Relaxed crystal structures

TaNb2In (Cmmm), relaxed in r2SCAN:
{"group": "Cmmm", "cell": {"a": 3.494, "b": 4.596, "c": 9.397}, "sites": [["Ta", "2a", 0, 0, 0], ["Nb", "4l", 0, 0.5, 0.2431], ["In", "2d", 0, 0, 0.5]]}

TaNb2Ga (Cmmm), relaxed in r2SCAN:
{"group": "Cmmm", "cell": {"a": 3.478, "b": 4.443, "c": 8.982}, "sites": [["Ta", "2a", 0, 0, 0], ["Nb", "4l", 0, 0.5, 0.261], ["Ga", "2d", 0, 0, 0.5]]}

HgTl2In (Cmmm), relaxed in r2SCAN:
{"group": "Cmmm", "cell": {"a": 3.741, "b": 5.614, "c": 10.822}, "sites": [["Hg", "2a", 0, 0, 0], ["Tl", "4l", 0, 0.5, 0.2496], ["In", "2d", 0, 0, 0.5]]}

TaNb2Al (Cmmm), relaxed in r2SCAN:
{"group": "Cmmm", "cell": {"a": 3.468, "b": 4.431, "c": 9.099}, "sites": [["Ta", "2a", 0, 0, 0], ["Nb", "4l", 0, 0.5, 0.2582], ["Al", "2d", 0, 0, 0.5]]}

LiTaNb2 (Cmmm), relaxed in r2SCAN:
{"group": "Cmmm", "cell": {"a": 3.308, "b": 4.424, "c": 9.957}, "sites": [["Ta", "2a", 0, 0, 0], ["Nb", "4l", 0, 0.5, 0.2372], ["Li", "2d", 0, 0, 0.5]]}

TaNb2Au (Cmmm), relaxed in LDA:
{"group": "Cmmm", "cell": {"a": 3.414, "b": 4.325, "c": 9.153}, "sites": [["Ta", "2a", 0, 0, 0], ["Nb", "4l", 0, 0.5, 0.2512], ["Au", "2d", 0, 0, 0.5]]}
